Relaxed structures: P63mc CdSe(11-20) on P42/nmc ZrO2(001)

1 cell of CdSe(11-20) on 4 of ZrO2(001), with [0001] along [100]; the film is strained by +2.0% and −4.1% in the plane and +1.4% along its normal. The learned potential PET-MAD placed the film on the substrate, for up to three pairs of terminations. DFT then relaxed up to 6 Å on each side of the interface, with the rest of the substrate held and the rest of the film rigid, and the same atoms of each slab alone.

The strained slab of P63mc CdSe(11-20) alone (22 Cd and 22 Se atoms), relaxed in r2SCAN+rVV10:
44
Lattice="7.1917 0 0 0 7.1917 0 0 0 35.84" pbc="T T F"
Se 5.431 2.144 6.797
Se 1.835 4.932 6.793
Cd 3.041 2.768 7.478
Cd 6.638 4.309 7.485
Cd 6.232 1.122 9.073
Cd 2.635 5.954 9.07
Se 1.727 1.24 9.168
Se 5.322 5.835 9.174
Se 5.32 2.263 11.314
Se 1.726 4.81 11.309
Cd 2.667 2.347 11.379
Cd 6.267 4.723 11.382
Se 1.696 1.185 13.526
Cd 6.227 1.15 13.529
Cd 2.632 5.919 13.526
Se 5.292 5.884 13.529
Cd 2.632 2.323 15.722
Se 5.292 2.288 15.724
Cd 6.227 4.746 15.725
Se 1.696 4.781 15.721
Se 1.696 1.185 17.917
Cd 6.227 1.15 17.92
Cd 2.632 5.919 17.917
Se 5.292 5.884 17.92
Cd 2.632 2.323 20.113
Se 5.292 2.288 20.115
Cd 6.227 4.746 20.115
Se 1.696 4.781 20.112
Se 1.696 1.185 22.308
Cd 6.227 1.15 22.311
Cd 2.632 5.919 22.308
Se 5.292 5.884 22.311
Cd 2.662 2.349 24.457
Se 5.317 2.263 24.526
Cd 6.258 4.727 24.462
Se 1.721 4.811 24.526
Se 1.72 1.238 26.666
Se 5.317 5.836 26.671
Cd 6.222 1.126 26.767
Cd 2.627 5.951 26.77
Cd 3.032 2.764 28.355
Cd 6.629 4.306 28.361
Se 5.422 2.142 29.045
Se 1.827 4.928 29.047
